Relaxed crystal structures

KInS2 (I-42d), relaxed in PBE:
{"group": "I-42d", "cell": {"a": 7.209, "c": 9.336}, "sites": [["In", "4a", 0, 0, 0], ["K", "4b", 0, 0, 0.5], ["S", "8d", 0.1762, 0.25, 0.125]]}

CsInS2 (I4/mcm), relaxed in PBE:
{"group": "I4/mcm", "cell": {"a": 8.524, "c": 7.014}, "sites": [["Cs", "4a", 0, 0, 0.25], ["In", "4b", 0, 0.5, 0.25], ["S", "8h", 0.1515, 0.6515, 0]]}

CsInS2 (I-4), relaxed in PBE:
{"group": "I-4", "cell": {"a": 8.7, "c": 17.419}, "sites": [["In", "8g", 0.9106, 0.2102, 0.0787], ["In", "2c", 0, 0.5, 0.25], ["S", "8g", 0.7842, 0.3934, 0.1701], ["S", "8g", 0.1248, 0.3156, -0.0025], ["S", "4e", 0, 0, 0.1657], ["Cs", "2b", 0, 0, 0.5], ["Cs", "8g", 0.3434, 0.2196, 0.1625]]}

MgIn2S4 (Imma), relaxed in PBE:
{"group": "Imma", "cell": {"a": 7.719, "b": 7.649, "c": 10.82}, "sites": [["In", "4e", 0, 0.25, 0.1153], ["Mg", "4b", 0, 0, 0.5], ["In", "4d", 0.25, 0.25, 0.75], ["S", "8h", 0, 0.5123, 0.2591], ["S", "8i", 0.2729, 0.25, 0.9917]]}

InAlS2 (Fdd2), relaxed in PBE:
{"group": "Fdd2", "cell": {"a": 9.917, "b": 9.572, "c": 8.61}, "sites": [["Al", "8a", 0, 0, 0], ["In", "8a", 0, 0, 0.5232], ["S", "16b", 0.199, 0.0497, 0.1198]]}

LiInS2 (R32), relaxed in PBE:
{"group": "R32", "cell": {"a": 10.075, "c": 11.957}, "sites": [["Li", "9d", 0.7477, 0, 0], ["In", "9e", 0.2431, 0, 0.5], ["S", "9d", 0.2497, 0, 0], ["S", "9e", 0.7498, 0, 0.5]]}
